Relaxed structures from a DFT study of interstitial C at the ⟨100⟩ edge dislocation in Mo (Im-3m)

They can include metastable forms and reference structures, such as a clean host or a free molecule. Learned potentials proposed many of the starting structures, and made any amorphous part.

The defect in the dipole's cell (CMo588), relaxed in PBEsol with the first 384 atoms held:
589
Lattice="33.1361 0 0 0.0801 30.9729 2.2131 0 0 8.8525" pbc="T T T"
Mo 2.434 0.115 2.214
Mo 5.752 0.269 2.214
Mo 9.05 0.395 2.215
Mo 30.522 2.029 2.214
Mo 0.67 2.172 2.214
Mo 3.99 2.324 2.214
Mo 7.349 2.524 2.214
Mo 10.694 2.629 2.215
Mo 28.83 4.128 2.214
Mo 32.056 4.253 2.214
Mo 2.166 4.386 2.214
Mo 5.458 4.538 2.214
Mo 12.685 4.525 2.216
Mo 8.857 4.796 2.215
Mo 24.039 6.228 2.215
Mo 27.196 6.273 2.215
Mo 17.724 6.394 2.215
Mo 30.359 6.372 2.214
Mo 0.39 6.494 2.215
Mo 3.573 6.622 2.215
Mo 11.289 6.626 2.218
Mo 14.548 6.554 2.215
Mo 6.757 6.777 2.215
Mo 19.416 8.543 2.215
Mo 22.511 8.459 2.215
Mo 25.614 8.457 2.215
Mo 28.721 8.528 2.214
Mo 31.82 8.642 2.214
Mo 16.344 8.687 2.215
Mo 1.76 8.773 2.214
Mo 13.34 8.846 2.216
Mo 4.787 8.926 2.214
Mo 7.712 9.121 2.216
Mo 10.466 9.086 2.216
Mo 21.018 10.728 2.215
Mo 24.078 10.677 2.214
Mo 27.144 10.715 2.214
Mo 30.202 10.817 2.214
Mo 17.98 10.856 2.215
Mo 0.104 10.951 2.214
Mo 14.979 11.032 2.215
Mo 3.113 11.105 2.214
Mo 12.019 11.245 2.215
Mo 6.087 11.284 2.215
Mo 9.059 11.44 2.216
Mo 22.566 12.93 2.214
Mo 25.606 12.921 2.214
Mo 19.54 13.039 2.215
Mo 28.644 13.005 2.214
Mo 31.664 13.139 2.214
Mo 16.539 13.212 2.215
Mo 1.531 13.295 2.214
Mo 13.554 13.409 2.215
Mo 4.524 13.46 2.214
Mo 7.526 13.598 2.215
Mo 10.556 13.59 2.215
Mo 24.084 15.144 2.214
Mo 21.055 15.217 2.214
Mo 27.115 15.193 2.214
Mo 30.127 15.33 2.214
Mo 18.055 15.391 2.215
Mo 33.128 15.487 2.214
Mo 2.993 15.645 2.214
Mo 15.066 15.583 2.214
Mo 6.005 15.781 2.215
Mo 9.036 15.83 2.215
Mo 12.066 15.757 2.214
Mo 28.596 17.514 2.215
Mo 31.589 17.68 2.214
Mo 1.456 17.835 2.215
Mo 13.58 17.935 2.214
Mo 4.477 17.969 2.215
Mo 10.555 18.044 2.214
Mo 7.514 18.054 2.215
Mo 30.007 19.87 2.215
Mo 33.016 20.023 2.215
Mo 2.918 20.157 2.215
Mo 5.977 20.26 2.215
Mo 9.043 20.297 2.214
Mo 31.36 22.201 2.214
Mo 1.3 22.333 2.214
Mo 4.4 22.446 2.214
Mo 7.506 22.517 2.214
Mo 32.73 24.48 2.214
Mo 2.761 24.602 2.214
Mo 5.925 24.702 2.214
Mo 9.081 24.747 2.214
Mo 1.064 26.721 2.214
Mo 4.29 26.847 2.214
Mo 7.504 26.938 2.214
Mo 32.45 28.802 2.214
Mo 2.599 28.945 2.214
Mo 5.874 29.08 2.214
Mo 9.124 29.161 2.214
Mo 30.687 30.859 2.214
Mo 0.778 0.038 4.427
Mo 4.091 0.192 4.427
Mo 7.407 0.346 4.428
Mo 10.68 0.395 4.428
Mo 32.161 2.1 4.427
Mo 2.322 2.247 4.427
Mo 5.661 2.414 4.427
Mo 12.339 2.514 4.428
Mo 9 2.595 4.428
Mo 27.222 4.077 4.428
Mo 30.44 4.188 4.428
Mo 0.538 4.319 4.428
Mo 14.342 4.405 4.428
Mo 3.791 4.456 4.427
Mo 7.144 4.661 4.428
Mo 10.455 4.899 4.429
Mo 22.459 6.238 4.428
Mo 25.615 6.241 4.428
Mo 19.301 6.326 4.428
Mo 28.774 6.317 4.427
Mo 31.938 6.432 4.428
Mo 16.128 6.475 4.428
Mo 1.97 6.557 4.427
Mo 12.932 6.615 4.43
Mo 5.148 6.69 4.428
Mo 8.415 6.878 4.427
Mo 24.06 8.447 4.428
Mo 20.96 8.493 4.428
Mo 27.167 8.486 4.428
Mo 17.872 8.609 4.428
Mo 30.271 8.582 4.427
Mo 0.225 8.705 4.427
Mo 3.281 8.844 4.428
Mo 14.824 8.769 4.429
Mo 11.86 8.926 4.429
Mo 6.259 9.002 4.428
Mo 9.098 9.301 4.43
Mo 22.546 10.692 4.428
Mo 25.611 10.685 4.427
Mo 19.496 10.786 4.428
Mo 28.675 10.76 4.427
Mo 16.474 10.94 4.428
Mo 31.725 10.88 4.427
Mo 1.613 11.026 4.427
Mo 13.495 11.123 4.428
Mo 4.602 11.191 4.428
Mo 7.555 11.398 4.428
Mo 10.557 11.389 4.429
Mo 24.086 12.912 4.427
Mo 21.05 12.973 4.428
Mo 27.127 12.953 4.427
Mo 18.036 13.118 4.428
Mo 30.156 13.068 4.427
Mo 0.031 13.216 4.427
Mo 15.046 13.31 4.428
Mo 3.028 13.378 4.427
Mo 6.022 13.54 4.428
Mo 12.062 13.508 4.428
Mo 9.043 13.622 4.428
Mo 22.567 15.163 4.427
Mo 25.603 15.153 4.427
Mo 19.554 15.298 4.428
Mo 28.623 15.259 4.427
Mo 31.628 15.407 4.428
Mo 16.56 15.487 4.427
Mo 1.492 15.567 4.427
Mo 4.498 15.715 4.428
Mo 13.567 15.676 4.427
Mo 7.518 15.821 4.428
Mo 10.553 15.811 4.428
Mo 27.098 17.434 4.427
Mo 30.093 17.596 4.428
Mo 33.089 17.759 4.428
Mo 2.965 17.906 4.428
Mo 5.994 18.022 4.428
Mo 12.071 18.002 4.427
Mo 9.035 18.062 4.428
Mo 31.508 19.949 4.428
Mo 1.396 20.094 4.428
Mo 4.446 20.214 4.428
Mo 7.51 20.289 4.427
Mo 10.575 20.283 4.427
Mo 32.895 22.269 4.428
Mo 2.85 22.392 4.428
Mo 5.954 22.488 4.427
Mo 9.06 22.527 4.427
Mo 1.182 24.542 4.427
Mo 4.346 24.657 4.427
Mo 7.506 24.734 4.427
Mo 32.583 26.655 4.427
Mo 2.68 26.786 4.427
Mo 5.898 26.898 4.427
Mo 9.107 26.956 4.427
Mo 0.96 28.874 4.427
Mo 4.24 29.016 4.427
Mo 7.503 29.132 4.427
Mo 32.342 30.936 4.427
Mo 2.434 0.115 6.641
Mo 5.753 0.269 6.64
Mo 9.05 0.395 6.641
Mo 30.522 2.029 6.641
Mo 0.67 2.172 6.641
Mo 3.99 2.324 6.64
Mo 7.349 2.524 6.641
Mo 10.694 2.629 6.641
Mo 28.83 4.128 6.641
Mo 32.056 4.253 6.641
Mo 2.166 4.386 6.641
Mo 5.458 4.538 6.64
Mo 12.685 4.525 6.642
Mo 8.857 4.797 6.641
Mo 24.039 6.228 6.641
Mo 27.196 6.273 6.641
Mo 17.724 6.394 6.641
Mo 30.359 6.372 6.64
Mo 0.39 6.494 6.641
Mo 3.573 6.622 6.641
Mo 11.289 6.626 6.643
Mo 14.548 6.554 6.642
Mo 6.757 6.777 6.641
Mo 19.416 8.543 6.641
Mo 22.511 8.459 6.641
Mo 25.614 8.457 6.641
Mo 28.721 8.528 6.641
Mo 31.82 8.642 6.64
Mo 16.344 8.687 6.642
Mo 1.76 8.773 6.64
Mo 13.34 8.846 6.643
Mo 4.787 8.926 6.641
Mo 7.712 9.121 6.642
Mo 10.466 9.086 6.643
Mo 21.018 10.728 6.641
Mo 24.078 10.677 6.641
Mo 27.144 10.715 6.64
Mo 30.202 10.817 6.64
Mo 17.98 10.856 6.641
Mo 0.104 10.951 6.64
Mo 14.979 11.032 6.641
Mo 3.113 11.105 6.64
Mo 12.019 11.245 6.641
Mo 6.087 11.284 6.641
Mo 9.059 11.44 6.642
Mo 22.566 12.93 6.641
Mo 25.606 12.921 6.64
Mo 19.54 13.039 6.641
Mo 28.644 13.005 6.64
Mo 31.664 13.139 6.64
Mo 16.539 13.212 6.641
Mo 1.531 13.295 6.64
Mo 13.554 13.409 6.641
Mo 4.524 13.46 6.64
Mo 7.526 13.598 6.641
Mo 10.556 13.59 6.641
Mo 24.084 15.144 6.64
Mo 21.055 15.217 6.64
Mo 27.115 15.193 6.64
Mo 30.127 15.33 6.64
Mo 18.055 15.391 6.641
Mo 33.128 15.487 6.64
Mo 2.993 15.645 6.641
Mo 15.066 15.583 6.64
Mo 6.005 15.781 6.641
Mo 9.036 15.83 6.641
Mo 12.066 15.757 6.641
Mo 28.596 17.514 6.641
Mo 31.589 17.68 6.641
Mo 1.456 17.835 6.641
Mo 13.58 17.935 6.64
Mo 4.477 17.969 6.641
Mo 10.555 18.044 6.64
Mo 7.514 18.054 6.641
Mo 30.007 19.87 6.641
Mo 33.016 20.023 6.641
Mo 2.918 20.157 6.641
Mo 5.977 20.26 6.641
Mo 9.043 20.297 6.64
Mo 31.36 22.201 6.641
Mo 1.3 22.333 6.641
Mo 4.4 22.446 6.641
Mo 7.506 22.517 6.64
Mo 32.73 24.48 6.64
Mo 2.761 24.602 6.641
Mo 5.925 24.702 6.64
Mo 9.081 24.747 6.64
Mo 1.064 26.721 6.64
Mo 4.29 26.847 6.64
Mo 7.504 26.938 6.64
Mo 32.45 28.802 6.641
Mo 2.599 28.945 6.64
Mo 5.874 29.08 6.64
Mo 9.124 29.161 6.64
Mo 30.687 30.859 6.641
Mo 0.778 0.038 8.854
Mo 4.091 0.192 8.854
Mo 7.407 0.346 8.854
Mo 10.68 0.395 8.855
Mo 32.161 2.1 8.854
Mo 2.322 2.247 8.854
Mo 5.661 2.414 8.854
Mo 12.339 2.514 8.855
Mo 9 2.595 8.855
Mo 27.222 4.077 8.854
Mo 30.44 4.188 8.854
Mo 0.538 4.319 8.854
Mo 14.341 4.405 8.855
Mo 3.791 4.456 8.854
Mo 7.144 4.661 8.855
Mo 10.456 4.897 8.856
Mo 22.459 6.238 8.855
Mo 25.615 6.241 8.855
Mo 19.301 6.326 8.855
Mo 28.774 6.317 8.854
Mo 31.938 6.432 8.855
Mo 16.128 6.475 8.855
Mo 1.97 6.557 8.854
Mo 12.932 6.615 8.857
Mo 5.148 6.69 8.855
Mo 8.415 6.878 8.854
Mo 24.06 8.447 8.855
Mo 20.96 8.493 8.855
Mo 27.167 8.486 8.854
Mo 17.872 8.609 8.855
Mo 30.271 8.582 8.854
Mo 0.225 8.705 8.854
Mo 3.281 8.844 8.854
Mo 14.824 8.769 8.856
Mo 11.86 8.926 8.856
Mo 6.259 9.002 8.855
Mo 9.098 9.301 8.856
Mo 22.546 10.692 8.854
Mo 25.611 10.685 8.854
Mo 19.496 10.786 8.855
Mo 28.675 10.76 8.854
Mo 16.474 10.94 8.855
Mo 31.725 10.88 8.854
Mo 1.613 11.026 8.854
Mo 13.495 11.123 8.855
Mo 4.602 11.192 8.854
Mo 7.555 11.398 8.854
Mo 10.557 11.389 8.855
Mo 24.086 12.912 8.854
Mo 21.05 12.973 8.854
Mo 27.127 12.953 8.854
Mo 18.036 13.118 8.855
Mo 30.156 13.068 8.854
Mo 0.031 13.216 8.854
Mo 15.046 13.31 8.855
Mo 3.028 13.378 8.854
Mo 6.022 13.54 8.855
Mo 12.062 13.508 8.855
Mo 9.043 13.622 8.855
Mo 22.567 15.163 8.854
Mo 25.603 15.153 8.854
Mo 19.554 15.298 8.854
Mo 28.623 15.259 8.854
Mo 31.628 15.407 8.854
Mo 16.56 15.487 8.854
Mo 1.492 15.567 8.854
Mo 4.498 15.715 8.855
Mo 13.567 15.676 8.854
Mo 7.518 15.821 8.855
Mo 10.553 15.811 8.854
Mo 27.098 17.434 8.853
Mo 30.093 17.596 8.855
Mo 33.089 17.759 8.855
Mo 2.965 17.906 8.854
Mo 5.994 18.022 8.855
Mo 12.071 18.002 8.854
Mo 9.035 18.062 8.854
Mo 31.508 19.949 8.854
Mo 1.396 20.094 8.855
Mo 4.446 20.214 8.854
Mo 7.51 20.289 8.854
Mo 10.575 20.283 8.854
Mo 32.895 22.269 8.854
Mo 2.85 22.392 8.854
Mo 5.954 22.488 8.854
Mo 9.06 22.527 8.854
Mo 1.182 24.542 8.854
Mo 4.346 24.657 8.854
Mo 7.506 24.734 8.854
Mo 32.583 26.655 8.854
Mo 2.68 26.786 8.854
Mo 5.898 26.898 8.854
Mo 9.107 26.956 8.854
Mo 0.96 28.874 8.854
Mo 4.24 29.016 8.854
Mo 7.503 29.132 8.854
Mo 32.342 30.936 8.854
Mo 20.515 26.429 2.144
Mo 15.675 0.066 2.215
Mo 12.32 0.324 2.215
Mo 23.997 1.819 2.215
Mo 20.756 1.869 2.214
Mo 27.249 1.898 2.215
Mo 17.473 2.064 2.214
Mo 14.123 2.303 2.215
Mo 22.415 4.03 2.215
Mo 25.618 4.039 2.215
Mo 19.207 4.133 2.215
Mo 15.973 4.305 2.214
Mo 20.884 6.272 2.215
Mo 22.564 17.38 2.214
Mo 25.594 17.376 2.215
Mo 19.565 17.563 2.214
Mo 16.581 17.763 2.215
Mo 24.064 19.532 2.214
Mo 21.095 19.717 2.213
Mo 27.035 19.69 2.214
Mo 18.141 19.945 2.214
Mo 15.14 20.116 2.214
Mo 12.102 20.245 2.214
Mo 22.649 21.845 2.222
Mo 25.41 21.853 2.215
Mo 28.336 22.045 2.214
Mo 19.781 22.145 2.204
Mo 16.773 22.284 2.215
Mo 13.702 22.428 2.214
Mo 10.608 22.513 2.214
Mo 26.38 24.192 2.217
Mo 29.555 24.349 2.215
Mo 18.559 24.435 2.215
Mo 15.384 24.577 2.216
Mo 12.229 24.699 2.215
Mo 24.299 26.176 2.221
Mo 27.677 26.435 2.217
Mo 30.959 26.587 2.214
Mo 17.112 26.674 2.227
Mo 13.903 26.841 2.217
Mo 10.701 26.944 2.215
Mo 22.489 28.366 2.232
Mo 25.794 28.453 2.213
Mo 18.986 28.672 2.208
Mo 29.14 28.652 2.215
Mo 15.633 28.916 2.217
Mo 12.358 29.104 2.215
Mo 20.801 30.64 2.215
Mo 24.083 30.592 2.214
Mo 27.375 30.71 2.215
Mo 17.44 30.916 2.217
Mo 21.874 24.264 2.287
Mo 13.978 0.201 4.425
Mo 22.377 1.827 4.425
Mo 25.621 1.847 4.427
Mo 19.117 1.957 4.425
Mo 28.884 1.96 4.428
Mo 15.802 2.176 4.426
Mo 24.013 4.021 4.427
Mo 20.81 4.069 4.427
Mo 17.584 4.215 4.428
Mo 24.078 17.35 4.427
Mo 21.057 17.464 4.427
Mo 18.074 17.663 4.427
Mo 15.085 17.856 4.427
Mo 22.563 19.579 4.427
Mo 25.564 19.579 4.427
Mo 28.519 19.78 4.427
Mo 19.623 19.851 4.427
Mo 16.647 20.036 4.427
Mo 13.625 20.187 4.427
Mo 24.021 21.685 4.426
Mo 21.25 22.038 4.426
Mo 26.865 21.97 4.427
Mo 29.842 22.128 4.427
Mo 18.298 22.215 4.426
Mo 15.248 22.363 4.427
Mo 12.159 22.479 4.427
Mo 24.727 24.101 4.428
Mo 27.984 24.281 4.427
Mo 20.204 24.378 4.425
Mo 31.155 24.416 4.428
Mo 16.99 24.501 4.427
Mo 13.815 24.645 4.427
Mo 10.659 24.734 4.427
Mo 22.663 26.101 4.427
Mo 25.998 26.317 4.427
Mo 29.337 26.518 4.427
Mo 18.782 26.581 4.427
Mo 15.515 26.762 4.427
Mo 12.298 26.905 4.427
Mo 20.797 28.43 4.427
Mo 24.14 28.388 4.427
Mo 27.471 28.565 4.428
Mo 30.802 28.729 4.428
Mo 17.31 28.803 4.427
Mo 13.995 29.017 4.428
Mo 10.741 29.151 4.428
Mo 22.439 30.581 4.427
Mo 25.719 30.633 4.427
Mo 19.143 30.765 4.427
Mo 29.033 30.784 4.428
Mo 15.655 0.074 6.641
Mo 12.317 0.324 6.641
Mo 24.003 1.822 6.641
Mo 20.756 1.871 6.641
Mo 27.251 1.897 6.641
Mo 17.466 2.064 6.641
Mo 14.12 2.303 6.641
Mo 22.415 4.029 6.641
Mo 25.616 4.038 6.641
Mo 19.206 4.131 6.641
Mo 15.974 4.304 6.641
Mo 20.884 6.272 6.641
Mo 22.564 17.38 6.639
Mo 25.594 17.376 6.64
Mo 19.565 17.563 6.64
Mo 16.581 17.763 6.639
Mo 24.064 19.532 6.639
Mo 21.095 19.718 6.641
Mo 27.035 19.69 6.64
Mo 18.141 19.945 6.64
Mo 15.141 20.116 6.64
Mo 12.102 20.245 6.64
Mo 22.649 21.846 6.63
Mo 25.41 21.852 6.638
Mo 28.336 22.046 6.641
Mo 19.781 22.145 6.647
Mo 16.773 22.284 6.638
Mo 13.702 22.427 6.64
Mo 10.608 22.513 6.64
Mo 26.38 24.192 6.637
Mo 21.874 24.266 6.563
Mo 29.555 24.349 6.639
Mo 18.559 24.435 6.638
Mo 15.385 24.577 6.637
Mo 12.229 24.699 6.64
Mo 24.299 26.176 6.633
Mo 27.677 26.435 6.639
Mo 30.959 26.587 6.64
Mo 17.112 26.674 6.628
Mo 13.903 26.841 6.637
Mo 10.701 26.944 6.64
Mo 22.49 28.366 6.623
Mo 25.795 28.453 6.643
Mo 18.985 28.672 6.645
Mo 29.14 28.652 6.641
Mo 15.633 28.916 6.638
Mo 12.359 29.104 6.64
Mo 20.801 30.64 6.639
Mo 24.083 30.592 6.64
Mo 27.375 30.71 6.64
Mo 17.44 30.916 6.637
Mo 20.515 26.43 6.709
Mo 13.978 0.201 8.856
Mo 22.377 1.827 8.856
Mo 25.621 1.847 8.855
Mo 19.117 1.957 8.856
Mo 28.884 1.96 8.854
Mo 15.802 2.176 8.855
Mo 24.013 4.021 8.855
Mo 20.81 4.069 8.854
Mo 17.584 4.215 8.854
Mo 24.077 17.351 8.853
Mo 21.057 17.463 8.853
Mo 18.073 17.665 8.853
Mo 15.085 17.856 8.853
Mo 22.566 19.573 8.852
Mo 25.566 19.577 8.853
Mo 28.52 19.781 8.854
Mo 19.626 19.851 8.853
Mo 16.644 20.031 8.853
Mo 13.623 20.188 8.853
Mo 24.027 21.677 8.852
Mo 21.273 22.038 8.852
Mo 26.868 21.968 8.853
Mo 29.843 22.128 8.854
Mo 18.296 22.203 8.852
Mo 15.244 22.358 8.853
Mo 12.156 22.478 8.853
Mo 24.765 24.078 8.854
Mo 27.987 24.28 8.853
Mo 20.186 24.363 8.852
Mo 31.155 24.416 8.854
Mo 16.967 24.486 8.853
Mo 13.808 24.644 8.853
Mo 10.658 24.734 8.853
Mo 22.763 26.052 8.854
Mo 26.022 26.31 8.853
C 20.691 26.411 8.853
Mo 29.339 26.517 8.854
Mo 18.58 26.607 8.853
Mo 15.483 26.761 8.854
Mo 12.294 26.905 8.853
Mo 24.141 28.383 8.854
Mo 20.792 28.488 8.852
Mo 27.472 28.563 8.854
Mo 30.802 28.728 8.854
Mo 17.253 28.832 8.853
Mo 13.985 29.019 8.854
Mo 10.739 29.152 8.854
Mo 22.468 30.602 8.854
Mo 25.73 30.637 8.854
Mo 19.126 30.786 8.854
Mo 29.035 30.784 8.854

The defect in the perfect supercell (CMo252), relaxed in PBEsol with the first 48 atoms held:
253
Lattice="21.9088 0 0 10.9544 19.9182 0 0 0 8.8525" pbc="T T T"
Mo 10.954 2.213 0
Mo 10.954 6.639 0
Mo 9.39 8.853 0
Mo 12.519 8.853 0
Mo 7.825 11.066 0
Mo 10.954 11.066 0
Mo 14.084 11.066 0
Mo 15.649 13.279 0
Mo 28.169 13.279 0
Mo 20.344 15.492 0
Mo 23.474 15.492 0
Mo 21.909 17.705 0
Mo 10.954 0 2.213
Mo 10.954 4.426 2.213
Mo 10.954 8.853 2.213
Mo 9.39 11.066 2.213
Mo 12.519 11.066 2.213
Mo 17.214 13.279 2.213
Mo 26.604 13.279 2.213
Mo 18.779 15.492 2.213
Mo 21.909 15.492 2.213
Mo 25.039 15.492 2.213
Mo 20.344 17.705 2.213
Mo 23.474 17.705 2.213
Mo 10.954 2.213 4.426
Mo 10.954 6.639 4.426
Mo 9.39 8.853 4.426
Mo 12.519 8.853 4.426
Mo 7.825 11.066 4.426
Mo 10.954 11.066 4.426
Mo 14.084 11.066 4.426
Mo 15.649 13.279 4.426
Mo 28.169 13.279 4.426
Mo 20.344 15.492 4.426
Mo 23.474 15.492 4.426
Mo 21.909 17.705 4.426
Mo 10.954 0 6.639
Mo 10.954 4.426 6.639
Mo 10.954 8.853 6.639
Mo 9.39 11.066 6.639
Mo 12.519 11.066 6.639
Mo 17.214 13.279 6.639
Mo 26.604 13.279 6.639
Mo 18.779 15.492 6.639
Mo 21.909 15.492 6.639
Mo 25.039 15.492 6.639
Mo 20.344 17.705 6.639
Mo 23.474 17.705 6.639
Mo 3.135 4.449 0.026
Mo 6.255 4.426 0.001
Mo 12.519 4.426 -0.001
Mo 15.653 4.426 0.003
Mo 18.774 4.45 0.024
Mo 4.704 6.649 0.009
Mo 7.827 6.639 0.002
Mo 14.082 6.639 0.002
Mo 17.204 6.647 0.008
Mo 20.31 6.706 0.028
Mo 23.507 6.707 0.031
Mo 6.263 8.854 0.005
Mo 15.645 8.854 0.005
Mo 18.768 8.873 0.015
Mo 21.908 8.882 0.029
Mo 25.05 8.873 0.015
Mo 17.212 11.072 0.006
Mo 20.341 11.08 0.012
Mo 23.477 11.079 0.012
Mo 26.606 11.07 0.007
Mo 18.778 13.283 0.003
Mo 21.909 13.285 0.006
Mo 25.04 13.284 0.004
Mo 21.912 4.697 0.277
Mo 1.568 -0.001 2.165
Mo 7.826 0 2.211
Mo 14.082 0 2.211
Mo 3.141 2.21 2.198
Mo 6.261 2.212 2.209
Mo 9.39 2.214 2.211
Mo 12.519 2.214 2.211
Mo 15.649 2.213 2.21
Mo 18.766 2.213 2.196
Mo 21.908 2.218 2.207
Mo 4.707 4.429 2.218
Mo 7.827 4.427 2.213
Mo 14.082 4.426 2.214
Mo 17.203 4.429 2.218
Mo 6.262 6.641 2.22
Mo 9.389 6.638 2.213
Mo 12.517 6.639 2.214
Mo 15.646 6.641 2.219
Mo 18.77 6.66 2.241
Mo 25.049 6.66 2.243
Mo 7.828 8.853 2.215
Mo 14.08 8.853 2.215
Mo 17.206 8.86 2.223
Mo 20.337 8.876 2.243
Mo 23.48 8.876 2.244
Mo 26.61 8.86 2.224
Mo 6.263 11.068 2.216
Mo 15.647 11.066 2.217
Mo 18.775 11.075 2.224
Mo 21.909 11.08 2.23
Mo 25.043 11.077 2.225
Mo 7.823 13.274 2.208
Mo 10.954 13.273 2.206
Mo 14.086 13.274 2.208
Mo 20.343 13.285 2.219
Mo 23.475 13.285 2.219
Mo 9.388 15.48 2.199
Mo 12.522 15.48 2.201
Mo 15.651 15.489 2.207
Mo 28.167 15.49 2.208
Mo 10.954 17.682 2.173
Mo 14.088 17.696 2.195
Mo 17.216 17.704 2.206
Mo 26.601 17.704 2.205
Mo 29.73 17.695 2.194
Mo 15.654 19.915 2.199
Mo 28.164 19.915 2.198
Mo 31.296 19.916 2.163
Mo 20.308 4.448 2.273
Mo 23.511 4.448 2.273
Mo 21.911 6.718 2.311
Mo 10.953 19.84 4.328
Mo 6.262 -0.001 4.42
Mo 9.391 0.001 4.425
Mo 12.52 0.001 4.426
Mo 15.647 -0.001 4.419
Mo 1.6 2.192 4.367
Mo 4.705 2.211 4.421
Mo 7.827 2.213 4.425
Mo 14.081 2.213 4.426
Mo 17.202 2.211 4.421
Mo 20.306 2.191 4.366
Mo 3.142 4.427 4.443
Mo 6.26 4.427 4.429
Mo 9.389 4.426 4.428
Mo 12.518 4.426 4.428
Mo 15.648 4.428 4.43
Mo 18.767 4.43 4.442
Mo 21.909 4.422 4.432
Mo 4.699 6.643 4.441
Mo 7.827 6.639 4.428
Mo 14.082 6.64 4.428
Mo 17.209 6.643 4.44
Mo 6.263 8.854 4.434
Mo 15.647 8.854 4.433
Mo 18.775 8.862 4.445
Mo 25.042 8.863 4.445
Mo 17.212 11.069 4.432
Mo 20.341 11.078 4.439
Mo 23.476 11.078 4.44
Mo 26.606 11.068 4.431
Mo 9.389 13.273 4.42
Mo 12.52 13.273 4.42
Mo 18.777 13.284 4.431
Mo 21.909 13.285 4.433
Mo 25.041 13.284 4.431
Mo 10.954 15.478 4.409
Mo 14.088 15.483 4.415
Mo 17.216 15.491 4.422
Mo 26.601 15.491 4.423
Mo 29.729 15.481 4.414
Mo 12.526 17.683 4.396
Mo 15.656 17.698 4.416
Mo 18.782 17.705 4.425
Mo 25.036 17.704 4.424
Mo 28.162 17.698 4.415
Mo 31.292 17.682 4.395
Mo 14.093 19.898 4.398
Mo 29.723 19.898 4.396
Mo 20.341 6.641 4.474
Mo 23.476 6.642 4.476
Mo 21.909 8.876 4.466
Mo 21.905 1.943 6.363
Mo 7.826 0.001 6.637
Mo 14.081 0.001 6.637
Mo 3.135 2.19 6.615
Mo 6.255 2.214 6.636
Mo 9.389 2.214 6.639
Mo 12.52 2.215 6.641
Mo 15.653 2.214 6.638
Mo 18.774 2.191 6.612
Mo 4.674 4.426 6.648
Mo 7.819 4.426 6.64
Mo 14.089 4.427 6.64
Mo 17.234 4.426 6.645
Mo 6.262 6.639 6.645
Mo 9.389 6.639 6.64
Mo 12.517 6.638 6.641
Mo 15.647 6.64 6.645
Mo 7.826 8.852 6.641
Mo 14.082 8.852 6.641
Mo 17.209 8.86 6.649
Mo 26.608 8.86 6.649
Mo 6.261 11.066 6.642
Mo 15.647 11.067 6.642
Mo 18.776 11.073 6.648
Mo 25.041 11.074 6.649
Mo 7.824 13.274 6.636
Mo 10.954 13.273 6.633
Mo 14.085 13.275 6.636
Mo 20.343 13.285 6.644
Mo 23.474 13.284 6.645
Mo 9.386 15.479 6.627
Mo 12.522 15.478 6.627
Mo 15.651 15.487 6.633
Mo 28.167 15.488 6.632
Mo 10.955 17.676 6.61
Mo 14.095 17.686 6.624
Mo 17.218 17.703 6.634
Mo 26.6 17.704 6.634
Mo 29.722 17.685 6.624
Mo 12.552 19.853 6.612
Mo 15.658 19.911 6.631
Mo 28.159 19.91 6.63
Mo 31.265 19.851 6.608
Mo 20.386 4.395 6.68
Mo 23.431 4.398 6.683
Mo 18.773 6.649 6.655
Mo 25.044 6.649 6.656
Mo 21.907 6.671 6.679
Mo 20.338 8.872 6.656
Mo 23.479 8.871 6.657
Mo 21.909 11.078 6.655
C 21.909 3.32 7.746
Mo 6.261 0 8.847
Mo 15.647 0 8.847
Mo 1.523 2.245 8.812
Mo 4.674 2.214 8.846
Mo 17.234 2.215 8.844
Mo 20.386 2.241 8.809
Mo 9.389 13.274 8.847
Mo 12.52 13.273 8.847
Mo 10.954 15.48 8.836
Mo 14.087 15.485 8.844
Mo 17.216 15.491 8.85
Mo 26.603 15.492 8.849
Mo 29.731 15.484 8.843
Mo 12.525 17.686 8.836
Mo 15.654 17.698 8.843
Mo 28.164 17.699 8.842
Mo 31.293 17.687 8.835
Mo 10.956 19.887 8.813
Mo 14.091 19.908 8.836
Mo 29.728 19.91 8.835
Mo 9.391 0.001 8.851
Mo 12.519 0.001 8.851
Mo 7.819 2.213 8.851
Mo 14.089 2.214 8.851
Mo 9.388 4.425 8.851
Mo 18.781 17.706 8.851
Mo 25.037 17.706 8.851
